Relaxed point defects in MgNiSi2 (P21/m)

Each is one defect in a periodic cell, named by the atoms that it adds and removes. Nearby atoms may have rearranged, and its site needn't be the most stable one. Unless it was free, the lattice is the bulk crystal's, which may come from another functional.

As in place of one Mg atom (AsMg15Ni16Si32), relaxed in r2SCAN:
64
Lattice="7.3904 -7.2904 -0.0612 -14.7809 0 0.1224 -6.173 0 -8.7059" pbc="T T T"
Si -15.27 -4.579 -7.953
Si -7.852 -4.563 -8.002
Si -4.116 -4.56 -8.042
Si -11.434 -4.532 -8.001
Si -15.238 -0.908 -7.951
Si -11.492 -0.902 -7.989
Si -7.754 -0.926 -7.986
Si -18.989 -0.908 -7.878
Mg -5.918 -6.38 -6.781
Mg -2.22 -6.408 -6.78
As -13.313 -5.695 -6.832
Mg -2.235 -2.735 -6.808
Mg -9.619 -6.405 -6.726
Mg -5.92 -2.753 -6.745
Mg -9.602 -2.736 -6.727
Mg -13.305 -2.631 -6.732
Ni -4.028 -4.564 -5.788
Ni -0.326 -4.538 -5.789
Ni -3.988 -0.961 -5.762
Ni -11.459 -4.577 -5.714
Ni -7.722 -4.574 -5.748
Ni -7.758 -0.968 -5.726
Ni -15.11 -0.918 -5.699
Ni -11.414 -0.921 -5.733
Si -4.002 -6.386 -4.356
Si -0.326 -6.414 -4.373
Si 3.394 -6.422 -4.386
Si -2.162 -4.563 -4.361
Si -5.859 -0.926 -4.362
Si -7.697 -6.391 -4.313
Si -9.564 -4.582 -4.31
Si -5.854 -4.566 -4.332
Si 1.523 -4.555 -4.328
Si -7.706 -2.763 -4.294
Si -3.999 -2.752 -4.33
Si -11.408 -2.74 -4.283
Si -13.243 -0.911 -4.274
Si -9.566 -0.931 -4.284
Si -2.148 -0.928 -4.345
Si -15.087 -2.722 -4.236
Ni 1.546 -6.398 -2.97
Ni -5.822 -6.387 -2.884
Ni -2.149 -6.386 -2.923
Ni -9.545 -2.769 -2.861
Ni -5.838 -2.743 -2.891
Ni -2.125 -2.745 -2.91
Ni -9.521 -6.393 -2.849
Ni -13.226 -2.715 -2.813
Mg -3.932 -4.535 -1.956
Mg -11.336 -4.576 -1.852
Mg -7.638 -4.579 -1.881
Mg -0.257 -4.552 -1.908
Mg -7.646 -0.908 -1.889
Mg -3.953 -0.928 -1.904
Mg -15.013 -0.912 -1.78
Mg -11.31 -0.934 -1.849
Si -5.635 -6.402 -0.651
Si -2.055 -6.382 -0.673
Si 1.65 -6.377 -0.711
Si 5.333 -6.426 -0.723
Si -2.066 -2.735 -0.653
Si 1.701 -2.731 -0.692
Si -9.398 -2.731 -0.611
Si -5.759 -2.711 -0.645

As in place of one Ni atom (AsMg16Ni15Si32), relaxed in r2SCAN:
64
Lattice="7.3904 -7.2904 -0.0612 -14.7809 0 0.1224 -6.173 0 -8.7059" pbc="T T T"
Si -4.174 -4.614 -8.055
Si -15.177 -4.57 -7.951
Si -7.867 -4.56 -7.967
Si -11.463 -4.535 -7.99
Si -7.786 -0.893 -8.012
Si -11.566 -0.849 -7.993
Si -18.855 -0.93 -7.929
Si -15.257 -0.904 -7.906
Mg -9.585 -6.377 -6.779
Mg -2.251 -6.377 -6.85
Mg 1.518 -6.377 -6.843
Mg -5.919 -2.799 -6.833
Mg -2.215 -2.767 -6.788
Mg -13.31 -2.665 -6.772
Mg -9.604 -2.696 -6.726
Mg -5.945 -6.377 -6.529
Ni -4.029 -4.576 -5.778
Ni -0.321 -4.539 -5.823
Ni -3.994 -0.967 -5.804
Ni -7.711 -0.924 -5.761
Ni -7.73 -4.574 -5.722
Ni -11.383 -4.495 -5.744
Ni -15.12 -0.89 -5.661
Ni -11.419 -0.888 -5.717
Si -11.253 -6.376 -4.491
Si -0.393 -6.376 -4.494
Si -5.835 -1.041 -4.478
Si -2.162 -4.542 -4.37
Si -13.225 -4.421 -4.418
Si -3.991 -6.377 -4.305
Si -5.852 -4.559 -4.292
Si -9.55 -4.536 -4.28
Si -7.716 -2.758 -4.312
Si -3.985 -2.761 -4.333
Si -15.107 -2.706 -4.251
Si -11.375 -2.703 -4.272
Si -9.552 -0.922 -4.309
Si -2.16 -0.927 -4.341
Si -7.722 -6.377 -4.249
Si -13.242 -0.905 -4.231
Ni -9.593 -6.376 -2.85
Ni -5.83 -6.377 -2.855
Ni -2.083 -6.377 -2.948
As 1.659 -6.376 -2.944
Ni -5.825 -2.718 -2.899
Ni -2.154 -2.727 -2.894
Ni -13.216 -2.746 -2.838
Ni -9.544 -2.736 -2.833
Mg -0.322 -4.349 -2.03
Mg -7.712 -1.114 -1.968
Mg -7.628 -4.576 -1.854
Mg -3.902 -4.583 -1.882
Mg -3.87 -1.009 -1.806
Mg -15.019 -0.887 -1.793
Mg -11.292 -0.881 -1.821
Mg -11.261 -4.455 -1.746
Si -1.652 -6.377 -0.732
Si 5.28 -6.377 -0.729
Si 1.642 -2.762 -0.705
Si -5.687 -6.378 -0.62
Si -9.417 -2.727 -0.574
Si -5.748 -2.702 -0.643
Si -2.027 -2.736 -0.635
Si 0.924 -6.377 -0.459

As in place of one Si atom (AsMg16Ni16Si31), relaxed in r2SCAN:
64
Lattice="7.3904 -7.2904 -0.0612 -14.7809 0 0.1224 -6.173 0 -8.7059" pbc="T T T"
Si -11.526 -4.55 -7.982
Si -7.829 -4.559 -8.007
Si -4.073 -4.51 -8.01
Si -7.86 -0.91 -8.004
Si -15.25 -4.558 -7.943
Si -11.463 -0.957 -7.949
Si -18.916 -0.918 -7.921
Si -15.219 -0.909 -7.946
Mg 1.464 -6.379 -6.839
Mg -5.933 -2.734 -6.771
Mg -2.198 -2.706 -6.77
Mg -9.617 -6.379 -6.74
Mg -5.924 -6.379 -6.734
Mg -2.197 -6.379 -6.75
Mg -9.588 -2.762 -6.709
Mg -13.324 -2.733 -6.71
Ni -7.718 -4.563 -5.754
Ni -4.031 -4.564 -5.788
Ni -0.332 -4.552 -5.818
Ni -7.722 -0.916 -5.757
Ni -4.027 -0.912 -5.795
Ni -11.418 -4.556 -5.734
Ni -15.109 -0.904 -5.693
Ni -11.422 -0.904 -5.727
Si -0.316 -6.379 -4.381
Si -2.165 -4.555 -4.364
Si -11.394 -6.379 -4.293
Si -7.707 -6.379 -4.302
Si -4.004 -6.379 -4.328
Si -13.249 -4.553 -4.285
Si -9.556 -4.559 -4.305
Si -5.859 -4.553 -4.322
Si -15.094 -2.73 -4.252
Si -11.399 -2.735 -4.287
Si -7.704 -2.738 -4.313
Si -4.009 -2.733 -4.348
Si -13.249 -0.915 -4.26
Si -9.556 -0.913 -4.302
Si -5.858 -0.915 -4.346
Si -16.946 -0.908 -4.244
Ni 1.55 -6.379 -3
Ni -9.549 -6.379 -2.854
Ni -5.838 -6.379 -2.888
Ni -2.133 -6.379 -2.914
Ni -9.54 -2.736 -2.858
Ni -5.838 -2.719 -2.889
Ni -2.149 -2.732 -2.92
Ni -13.228 -2.749 -2.828
Mg -0.294 -4.53 -1.967
Mg -7.646 -4.561 -1.881
Mg -3.948 -4.555 -1.908
Mg -11.316 -4.548 -1.858
Mg -7.685 -0.937 -1.906
Mg -3.925 -0.92 -1.919
Mg -15.036 -0.906 -1.82
Mg -11.339 -0.913 -1.847
Si -2.041 -6.379 -0.668
As 1.604 -6.379 -0.668
Si 5.358 -6.379 -0.731
Si -2.037 -2.736 -0.669
Si 1.642 -2.745 -0.709
Si -5.732 -6.379 -0.643
Si -9.427 -2.731 -0.608
Si -5.748 -2.723 -0.648

Sb in place of one Mg atom (Mg15Ni16SbSi32), relaxed in r2SCAN:
64
Lattice="7.3904 -7.2904 -0.0612 -14.7809 0 0.1224 -6.173 0 -8.7059" pbc="T T T"
Si -7.846 -4.551 -8.007
Si -15.272 -4.546 -7.964
Si -11.385 -4.533 -8.005
Si -4.133 -4.548 -8.035
Si -11.524 -0.92 -7.974
Si -7.881 -0.922 -8.025
Si -18.775 -0.935 -7.944
Si -15.236 -0.917 -7.945
Sb 1.497 -6.379 -6.917
Mg -5.924 -6.379 -6.776
Mg -2.269 -6.379 -6.791
Mg -5.917 -2.748 -6.784
Mg -2.213 -2.742 -6.761
Mg -9.552 -6.379 -6.702
Mg -13.308 -2.72 -6.723
Mg -9.604 -2.725 -6.7
Ni -0.301 -4.599 -5.815
Ni -7.723 -4.546 -5.756
Ni -4.029 -4.544 -5.788
Ni -7.691 -0.868 -5.754
Ni -4.069 -0.842 -5.791
Ni -11.459 -4.625 -5.73
Ni -15.113 -0.922 -5.695
Ni -11.42 -0.923 -5.727
Si -4.023 -6.379 -4.367
Si -2.168 -4.563 -4.37
Si -4.023 -2.716 -4.365
Si -0.311 -2.741 -4.383
Si -7.697 -6.379 -4.329
Si -0.343 -6.379 -4.295
Si 3.4 -6.379 -4.312
Si -9.557 -4.565 -4.309
Si -5.862 -4.557 -4.342
Si 1.526 -4.544 -4.331
Si -11.413 -2.752 -4.304
Si -7.701 -2.726 -4.321
Si -13.253 -0.911 -4.281
Si -9.558 -0.905 -4.309
Si -5.865 -0.924 -4.27
Si -16.948 -0.903 -4.248
Ni -5.841 -6.379 -2.88
Ni -2.187 -6.379 -2.906
Ni 1.541 -6.379 -2.935
Ni -5.847 -2.754 -2.881
Ni -9.541 -2.738 -2.878
Ni -2.151 -2.73 -2.939
Ni -9.499 -6.379 -2.846
Ni -13.237 -2.714 -2.82
Mg -3.942 -4.529 -1.956
Mg -7.649 -4.553 -1.871
Mg -0.267 -4.555 -1.921
Mg -11.332 -0.939 -1.895
Mg -7.657 -0.913 -1.859
Mg -3.954 -0.916 -1.897
Mg -11.344 -4.552 -1.836
Mg -15.039 -0.915 -1.809
Si -2.047 -6.379 -0.664
Si 1.65 -6.379 -0.688
Si 5.305 -6.379 -0.733
Si -2.064 -2.742 -0.684
Si 1.649 -2.732 -0.7
Si -5.656 -6.379 -0.648
Si -9.454 -2.725 -0.623
Si -5.741 -2.736 -0.639

Sb in place of one Ni atom (Mg16Ni15SbSi32), relaxed in r2SCAN:
64
Lattice="7.3904 -7.2904 -0.0612 -14.7809 0 0.1224 -6.173 0 -8.7059" pbc="T T T"
Si -15.174 -4.572 -7.966
Si -4.211 -4.637 -8.041
Si -11.467 -4.52 -8.019
Si -18.858 -0.948 -7.958
Si -7.783 -0.896 -8.027
Si -11.601 -0.83 -7.98
Si -7.835 -4.582 -7.95
Si -15.225 -0.886 -7.889
Mg -2.268 -6.379 -6.868
Mg 1.514 -6.379 -6.886
Mg -9.584 -6.379 -6.829
Mg -5.917 -2.8 -6.832
Mg -2.214 -2.777 -6.814
Mg -13.307 -2.668 -6.771
Mg -9.604 -2.691 -6.753
Mg -5.94 -6.379 -6.427
Ni -4.037 -4.563 -5.77
Ni -11.367 -4.47 -5.781
Ni -0.335 -4.546 -5.847
Ni -3.977 -0.998 -5.842
Ni -7.726 -0.922 -5.786
Ni -7.741 -4.57 -5.711
Ni -15.132 -0.898 -5.65
Ni -11.428 -0.905 -5.709
Si -11.222 -6.379 -4.606
Si -0.4 -6.379 -4.502
Si -13.225 -4.419 -4.485
Si -5.835 -1.049 -4.546
Si -2.172 -4.549 -4.389
Si -4.001 -6.379 -4.304
Si -9.557 -4.532 -4.279
Si -5.859 -4.548 -4.28
Si -3.984 -2.756 -4.329
Si -15.11 -2.723 -4.26
Si -11.374 -2.711 -4.267
Si -7.719 -2.745 -4.322
Si -9.562 -0.918 -4.328
Si -2.167 -0.936 -4.34
Si -7.738 -6.379 -4.242
Si -13.25 -0.92 -4.219
Ni -2.107 -6.379 -2.956
Ni -9.618 -6.379 -2.864
Ni -5.845 -6.379 -2.863
Ni -5.829 -2.689 -2.907
Ni -2.145 -2.746 -2.898
Sb 1.801 -6.379 -2.769
Ni -13.219 -2.779 -2.846
Ni -9.535 -2.722 -2.837
Mg -0.354 -4.392 -2.059
Mg -7.745 -1.076 -1.998
Mg -7.622 -4.571 -1.868
Mg -3.931 -4.561 -1.895
Mg -15.012 -0.897 -1.807
Mg -11.321 -0.907 -1.834
Mg -3.78 -1.109 -1.696
Mg -11.171 -4.359 -1.635
Si -1.787 -6.379 -0.734
Si 5.307 -6.379 -0.743
Si 1.599 -2.789 -0.709
Si -5.688 -6.379 -0.63
Si -1.966 -2.77 -0.63
Si -9.356 -2.698 -0.569
Si -5.791 -2.678 -0.648
Si 0.697 -6.379 -0.307

Sb in place of one Si atom (Mg16Ni16SbSi31), relaxed in r2SCAN:
64
Lattice="7.3904 -7.2904 -0.0612 -14.7809 0 0.1224 -6.173 0 -8.7059" pbc="T T T"
Si -11.51 -4.553 -7.987
Si -7.816 -4.559 -8.012
Si -15.209 -0.905 -7.951
Si -7.873 -0.904 -8.001
Si -15.264 -4.56 -7.941
Si -3.994 -4.404 -7.949
Si -11.384 -1.062 -7.886
Si -18.902 -0.908 -7.927
Mg 1.466 -6.376 -6.854
Mg -5.931 -2.72 -6.773
Mg -9.61 -6.377 -6.75
Mg -2.206 -6.377 -6.735
Mg -9.55 -2.792 -6.682
Mg -13.322 -2.743 -6.712
Mg -2.162 -2.672 -6.744
Mg -5.893 -6.378 -6.644
Ni -7.701 -4.572 -5.759
Ni -0.334 -4.542 -5.825
Ni -7.724 -0.921 -5.763
Ni -4.016 -0.912 -5.804
Ni -11.406 -4.551 -5.742
Ni -4.019 -4.531 -5.744
Ni -15.092 -0.892 -5.698
Ni -11.409 -0.933 -5.682
Si -0.33 -6.377 -4.404
Si -2.157 -4.544 -4.353
Si -5.856 -0.924 -4.372
Si -11.38 -6.377 -4.318
Si -7.702 -6.377 -4.293
Si -3.999 -6.377 -4.321
Si -9.546 -4.565 -4.31
Si -13.247 -4.538 -4.311
Si -5.854 -4.548 -4.305
Si -11.394 -2.75 -4.269
Si -15.09 -2.718 -4.258
Si -7.699 -2.745 -4.32
Si -4.004 -2.713 -4.331
Si -9.547 -0.919 -4.292
Si -16.937 -0.898 -4.249
Si -13.245 -0.915 -4.244
Ni 1.553 -6.376 -3.082
Ni -9.549 -6.377 -2.855
Ni -5.837 -6.377 -2.881
Ni -2.14 -6.377 -2.916
Ni -9.535 -2.754 -2.853
Ni -5.84 -2.718 -2.886
Ni -2.144 -2.71 -2.914
Ni -13.231 -2.745 -2.824
Mg -0.336 -4.481 -2.042
Mg -7.728 -0.983 -1.981
Mg -7.648 -4.574 -1.874
Mg -11.313 -4.52 -1.876
Mg -3.945 -4.549 -1.899
Mg -3.922 -0.945 -1.939
Mg -15.037 -0.889 -1.812
Mg -11.335 -0.913 -1.838
Si -2.018 -6.377 -0.683
Si 5.34 -6.377 -0.733
Si -2.028 -2.733 -0.664
Si 1.621 -2.728 -0.704
Si -5.721 -6.375 -0.639
Sb 1.492 -6.378 -0.634
Si -9.42 -2.731 -0.603
Si -5.771 -2.736 -0.644

Al in place of one Mg atom (AlMg15Ni16Si32), relaxed in r2SCAN:
64
Lattice="7.3904 -7.2904 -0.0612 -14.7809 0 0.1224 -6.173 0 -8.7059" pbc="T T T"
Si -15.155 -4.584 -7.963
Si -11.563 -4.58 -7.968
Si -7.84 -4.546 -8.011
Si -4.129 -4.54 -8.026
Si -11.519 -0.922 -7.966
Si -7.762 -0.882 -8.025
Si -18.958 -0.883 -7.906
Si -15.23 -0.918 -7.95
Mg -5.921 -6.377 -6.773
Mg -2.225 -6.377 -6.824
Mg -5.919 -2.756 -6.754
Mg -2.221 -2.741 -6.807
Mg -9.607 -6.378 -6.746
Al 1.547 -6.375 -6.695
Mg -13.309 -2.709 -6.694
Mg -9.61 -2.722 -6.745
Ni -0.24 -4.662 -5.84
Ni -7.732 -4.542 -5.765
Ni -4.01 -4.549 -5.784
Ni -7.628 -0.799 -5.78
Ni -4.097 -0.829 -5.79
Ni -11.486 -4.635 -5.729
Ni -15.122 -0.922 -5.704
Ni -11.4 -0.914 -5.724
Si -4.012 -6.377 -4.353
Si -2.143 -4.564 -4.381
Si -4.01 -2.715 -4.361
Si -7.705 -6.377 -4.339
Si -0.307 -6.377 -4.29
Si 3.381 -6.377 -4.331
Si -9.565 -4.557 -4.325
Si -5.858 -4.556 -4.347
Si 1.538 -4.557 -4.326
Si -15.083 -2.758 -4.282
Si -11.4 -2.748 -4.301
Si -7.693 -2.705 -4.344
Si -16.956 -0.906 -4.265
Si -13.248 -0.907 -4.286
Si -9.533 -0.9 -4.321
Si -5.853 -0.906 -4.263
Ni -9.52 -6.378 -2.866
Ni -5.849 -6.376 -2.888
Ni -2.168 -6.377 -2.91
Ni 1.551 -6.376 -2.899
Ni -5.837 -2.752 -2.882
Ni -9.528 -2.731 -2.882
Ni -2.138 -2.731 -2.943
Ni -13.227 -2.712 -2.821
Mg -7.652 -4.546 -1.917
Mg -3.949 -4.549 -1.914
Mg -0.256 -4.544 -1.916
Mg -15.042 -0.919 -1.855
Mg -11.339 -0.914 -1.854
Mg -7.647 -0.919 -1.855
Mg -3.938 -0.924 -1.891
Mg -11.328 -4.541 -1.832
Si 5.36 -6.378 -0.751
Si -2.047 -6.378 -0.664
Si 1.675 -6.376 -0.67
Si -2.031 -2.716 -0.675
Si 1.653 -2.719 -0.69
Si -5.78 -6.376 -0.639
Si -9.42 -2.748 -0.613
Si -5.742 -2.744 -0.628

Al in place of one Ni atom (AlMg16Ni15Si32), relaxed in r2SCAN:
64
Lattice="7.3904 -7.2904 -0.0612 -14.7809 0 0.1224 -6.173 0 -8.7059" pbc="T T T"
Si -15.234 -4.57 -7.957
Si -11.532 -4.55 -7.999
Si -7.831 -4.563 -7.99
Si -4.111 -4.511 -8
Si -7.844 -0.898 -8.018
Si -11.501 -0.956 -7.939
Si -18.923 -0.917 -7.937
Si -15.222 -0.905 -7.929
Mg 1.47 -6.379 -6.857
Mg -9.61 -6.379 -6.772
Mg -2.243 -6.379 -6.796
Mg -5.94 -2.759 -6.792
Mg -2.206 -2.724 -6.785
Mg -5.923 -6.379 -6.698
Mg -13.331 -2.709 -6.73
Mg -9.596 -2.744 -6.724
Ni -4.036 -4.555 -5.765
Ni -11.39 -4.511 -5.764
Ni -0.357 -4.528 -5.844
Ni -4 -0.957 -5.825
Ni -7.748 -0.94 -5.783
Ni -7.721 -4.571 -5.744
Ni -15.112 -0.897 -5.683
Ni -11.427 -0.913 -5.703
Si -0.38 -6.379 -4.489
Si -5.858 -0.983 -4.462
Si -11.327 -6.379 -4.433
Si -13.249 -4.484 -4.401
Si -2.168 -4.549 -4.359
Si -2.163 -0.922 -4.358
Si -7.719 -6.379 -4.283
Si -3.999 -6.379 -4.317
Si -9.554 -4.546 -4.297
Si -5.861 -4.543 -4.294
Si -15.105 -2.725 -4.255
Si -11.391 -2.731 -4.271
Si -7.714 -2.743 -4.316
Si -4 -2.736 -4.332
Si -9.558 -0.918 -4.298
Si -13.252 -0.925 -4.233
Ni -9.605 -6.379 -2.863
Ni -5.84 -6.379 -2.883
Ni -2.088 -6.379 -2.917
Al 1.579 -6.379 -2.926
Ni -5.841 -2.666 -2.886
Ni -2.145 -2.737 -2.903
Ni -13.231 -2.802 -2.825
Ni -9.536 -2.731 -2.842
Mg -7.639 -4.561 -1.885
Mg -3.947 -4.566 -1.908
Mg -0.35 -4.448 -1.923
Mg -7.741 -1.02 -1.862
Mg -11.234 -4.454 -1.762
Mg -3.844 -1.014 -1.823
Mg -15.03 -0.907 -1.823
Mg -11.338 -0.901 -1.847
Si -1.982 -6.379 -0.675
Si 5.339 -6.379 -0.746
Si 1.637 -2.744 -0.709
Si -5.73 -6.379 -0.65
Si -9.425 -2.725 -0.588
Si -5.753 -2.723 -0.648
Si -2.035 -2.743 -0.65
Si 1.631 -6.379 -0.536

Al in place of one Si atom (AlMg16Ni16Si31), relaxed in r2SCAN:
64
Lattice="7.3904 -7.2904 -0.0612 -14.7809 0 0.1224 -6.173 0 -8.7059" pbc="T T T"
Si -7.837 -4.561 -8.006
Si -4.133 -4.563 -8.039
Si -11.527 -4.542 -7.985
Si -11.524 -0.905 -7.977
Si -7.822 -0.912 -8.001
Si -15.213 -4.555 -7.94
Si -18.917 -0.926 -7.923
Si -15.227 -0.907 -7.945
Mg -5.925 -6.379 -6.768
Mg -2.223 -6.379 -6.803
Mg 1.49 -6.379 -6.813
Mg -5.929 -2.744 -6.775
Mg -2.216 -2.744 -6.799
Mg -9.639 -6.379 -6.726
Mg -13.319 -2.724 -6.714
Mg -9.606 -2.724 -6.738
Ni -7.718 -4.553 -5.757
Ni -4.028 -4.551 -5.784
Ni -11.419 -4.475 -5.752
Ni -0.342 -4.549 -5.816
Ni -4.028 -0.992 -5.813
Ni -7.733 -0.919 -5.754
Ni -15.109 -0.915 -5.696
Ni -11.418 -0.916 -5.723
Si -4.01 -6.379 -4.351
Si -0.328 -6.379 -4.389
Al 3.378 -6.379 -4.407
Si -2.164 -4.556 -4.36
Si 1.526 -4.556 -4.395
Si -0.315 -2.732 -4.373
Si -7.691 -6.379 -4.326
Si -9.549 -4.555 -4.3
Si -5.86 -4.556 -4.332
Si -11.399 -2.728 -4.266
Si -7.706 -2.736 -4.312
Si -4.009 -2.74 -4.328
Si -13.25 -0.911 -4.271
Si -9.555 -0.911 -4.299
Si -5.865 -0.912 -4.334
Si -16.939 -0.912 -4.239
Ni -5.834 -6.379 -2.891
Ni -2.149 -6.379 -2.922
Ni 1.465 -6.379 -2.927
Ni -9.531 -2.729 -2.854
Ni -5.845 -2.736 -2.891
Ni -2.141 -2.739 -2.915
Ni -9.452 -6.379 -2.835
Ni -13.235 -2.732 -2.83
Mg -11.334 -4.586 -1.853
Mg -3.948 -4.55 -1.913
Mg -7.628 -4.545 -1.869
Mg -0.266 -4.546 -1.933
Mg -11.339 -0.918 -1.852
Mg -7.656 -0.922 -1.872
Mg -3.944 -0.881 -1.915
Mg -15.018 -0.923 -1.807
Si -2.06 -6.379 -0.665
Si 1.629 -6.379 -0.696
Si 5.387 -6.379 -0.723
Si -2.046 -2.733 -0.664
Si 1.666 -2.746 -0.709
Si -5.711 -6.379 -0.635
Si -9.436 -2.735 -0.603
Si -5.724 -2.722 -0.648

W in place of one Mg atom (Mg15Ni16Si32W, net moment 0.9 μB), relaxed in r2SCAN:
64
Lattice="7.3904 -7.2904 -0.0612 -14.7809 0 0.1224 -6.173 0 -8.7059" pbc="T T T"
Si -11.642 -4.564 -7.951
Si -7.843 -4.555 -7.995
Si -4.11 -4.552 -8.025
Si -11.5 -0.916 -7.964
Si -7.736 -0.915 -7.953
Si -15.126 -4.552 -7.892
Si -19.032 -0.904 -7.89
Si -15.233 -0.913 -7.933
W -13.393 -6.379 -7.321
Mg -9.657 -6.379 -6.76
Mg -5.913 -6.379 -6.77
Mg -2.191 -6.379 -6.823
Mg -2.238 -2.718 -6.804
Mg -5.915 -2.767 -6.727
Mg -13.305 -2.701 -6.665
Mg -9.628 -2.749 -6.743
Ni -4.014 -4.559 -5.78
Ni -0.314 -4.595 -5.78
Ni -4.071 -0.845 -5.775
Ni -11.461 -4.622 -5.714
Ni -7.727 -4.567 -5.748
Ni -15.118 -0.901 -5.687
Ni -11.404 -0.909 -5.719
Ni -7.705 -0.872 -5.719
Si 3.39 -6.379 -4.355
Si -2.163 -4.561 -4.356
Si 1.53 -4.591 -4.397
Si -4.01 -2.719 -4.354
Si -7.704 -6.379 -4.308
Si -3.999 -6.379 -4.333
Si -0.307 -6.379 -4.339
Si -9.565 -4.572 -4.305
Si -5.847 -4.553 -4.333
Si -15.091 -2.739 -4.259
Si -11.401 -2.749 -4.293
Si -7.701 -2.729 -4.32
Si -13.238 -0.914 -4.272
Si -9.553 -0.907 -4.295
Si -5.86 -0.877 -4.336
Si -16.955 -0.895 -4.244
Ni -5.836 -6.379 -2.916
Ni -2.158 -6.379 -2.896
Ni 1.576 -6.379 -2.921
Ni -9.534 -2.741 -2.871
Ni -5.834 -2.719 -2.89
Ni -2.144 -2.727 -2.932
Ni -9.514 -6.379 -2.82
Ni -13.224 -2.749 -2.829
Mg -7.64 -4.551 -1.927
Mg -0.257 -4.582 -1.932
Mg -3.97 -4.547 -1.867
Mg -15.03 -0.917 -1.866
Mg -7.647 -0.886 -1.871
Mg -3.921 -0.933 -1.859
Mg -11.311 -4.535 -1.798
Mg -11.36 -0.921 -1.806
Si -5.792 -6.379 -0.678
Si -2.083 -6.379 -0.653
Si 1.669 -6.379 -0.675
Si 5.46 -6.379 -0.667
Si 1.614 -2.76 -0.694
Si -1.981 -2.734 -0.667
Si -9.371 -2.734 -0.606
Si -5.777 -2.708 -0.633

W in place of one Ni atom (Mg16Ni15Si32W), relaxed in r2SCAN:
64
Lattice="7.3904 -7.2904 -0.0612 -14.7809 0 0.1224 -6.173 0 -8.7059" pbc="T T T"
Si -11.528 -4.556 -8.007
Si -7.784 -4.567 -7.988
Si -15.232 -4.55 -7.971
Si -4.17 -4.536 -7.953
Si -7.841 -0.918 -8.032
Si -18.918 -0.912 -7.946
Si -15.175 -0.901 -7.927
Si -11.56 -0.932 -7.892
Mg 1.456 -6.379 -6.885
Mg -9.606 -6.379 -6.755
Mg -2.252 -6.379 -6.814
Mg -9.613 -2.74 -6.764
Mg -5.932 -2.735 -6.761
Mg -2.223 -2.728 -6.825
Mg -5.92 -6.379 -6.685
Mg -13.322 -2.733 -6.7
Ni -0.39 -4.509 -5.87
Ni -11.362 -4.517 -5.781
Ni -7.78 -0.958 -5.809
Ni -3.972 -0.95 -5.842
Ni -7.73 -4.557 -5.731
Ni -4.036 -4.539 -5.729
Ni -15.12 -0.911 -5.669
Ni -11.427 -0.929 -5.668
Si -0.39 -6.379 -4.498
Si -5.863 -0.958 -4.48
Si -11.326 -6.379 -4.389
Si -2.168 -4.552 -4.365
Si -13.253 -4.51 -4.419
Si -0.325 -2.739 -4.387
Si -2.158 -0.919 -4.362
Si -7.724 -6.379 -4.289
Si -3.983 -6.379 -4.314
Si -9.549 -4.549 -4.3
Si -5.865 -4.505 -4.273
Si -11.39 -2.753 -4.274
Si -7.716 -2.729 -4.326
Si -3.999 -2.715 -4.335
Si -9.559 -0.916 -4.304
Si -13.256 -0.963 -4.212
W 1.544 -6.379 -2.987
Ni -9.58 -6.379 -2.85
Ni -5.842 -6.379 -2.909
Ni -2.07 -6.379 -2.903
Ni -9.53 -2.728 -2.857
Ni -2.139 -2.74 -2.919
Ni -5.842 -2.592 -2.868
Ni -13.233 -2.875 -2.807
Mg -7.627 -4.528 -1.876
Mg -3.949 -4.541 -1.926
Mg -0.328 -4.504 -1.894
Mg -11.34 -0.927 -1.865
Mg -11.26 -4.515 -1.775
Mg -7.719 -0.964 -1.833
Mg -3.869 -0.953 -1.836
Mg -15.017 -0.939 -1.815
Si -5.704 -6.379 -0.671
Si 5.394 -6.379 -0.733
Si -2.05 -2.757 -0.664
Si 1.662 -2.761 -0.681
Si -2.08 -6.379 -0.639
Si 1.681 -6.379 -0.57
Si -9.44 -2.711 -0.603
Si -5.729 -2.707 -0.62

W in place of one Si atom (Mg16Ni16Si31W), relaxed in r2SCAN:
64
Lattice="7.3904 -7.2904 -0.0612 -14.7809 0 0.1224 -6.173 0 -8.7059" pbc="T T T"
Si -4.129 -4.568 -8.055
Si -7.858 -4.559 -7.994
Si -11.507 -4.515 -7.977
Si -11.519 -0.896 -7.994
Si -7.799 -0.911 -8.003
Si -15.191 -4.553 -7.941
Si -18.897 -0.948 -7.916
Si -15.25 -0.904 -7.932
Mg -5.929 -6.378 -6.775
Mg -2.214 -6.378 -6.81
Mg 1.473 -6.377 -6.813
Mg -5.922 -2.762 -6.778
Mg -2.211 -2.764 -6.801
Mg -9.606 -6.376 -6.713
Mg -13.314 -2.701 -6.718
Mg -9.6 -2.699 -6.74
Ni -4.027 -4.564 -5.795
Ni -7.699 -4.542 -5.755
Ni -0.348 -4.537 -5.82
Ni -4.023 -0.998 -5.79
Ni -7.738 -0.927 -5.759
Ni -11.413 -4.459 -5.729
Ni -15.091 -0.922 -5.693
Ni -11.418 -0.904 -5.733
Si -4.007 -6.378 -4.357
Si -0.352 -6.377 -4.393
W 3.378 -6.374 -4.404
Si -2.162 -4.561 -4.365
Si -7.657 -6.377 -4.32
Si -5.854 -4.562 -4.328
Si -13.268 -4.537 -4.273
Si -9.53 -4.538 -4.297
Si -4.005 -2.776 -4.319
Si -15.096 -2.729 -4.25
Si -11.396 -2.687 -4.253
Si -7.705 -2.735 -4.311
Si -13.246 -0.902 -4.266
Si -9.551 -0.903 -4.304
Si -5.876 -0.926 -4.335
Si -16.921 -0.924 -4.236
Ni -5.796 -6.376 -2.868
Ni -2.173 -6.377 -2.915
Ni 1.478 -6.377 -2.942
Ni -5.847 -2.752 -2.89
Ni -2.135 -2.758 -2.913
Ni -9.524 -2.705 -2.851
Ni -9.458 -6.377 -2.845
Ni -13.239 -2.711 -2.827
Mg -0.28 -4.554 -1.95
Mg -7.614 -4.55 -1.882
Mg -3.944 -4.548 -1.892
Mg -7.67 -0.91 -1.888
Mg -3.936 -0.922 -1.893
Mg -11.326 -4.541 -1.83
Mg -15.005 -0.913 -1.821
Mg -11.335 -0.916 -1.83
Si -2.046 -6.377 -0.66
Si 1.601 -6.377 -0.712
Si 5.431 -6.377 -0.733
Si 1.636 -2.752 -0.712
Si -5.752 -2.711 -0.652
Si -2.019 -2.729 -0.667
Si -5.721 -6.376 -0.593
Si -9.408 -2.735 -0.605
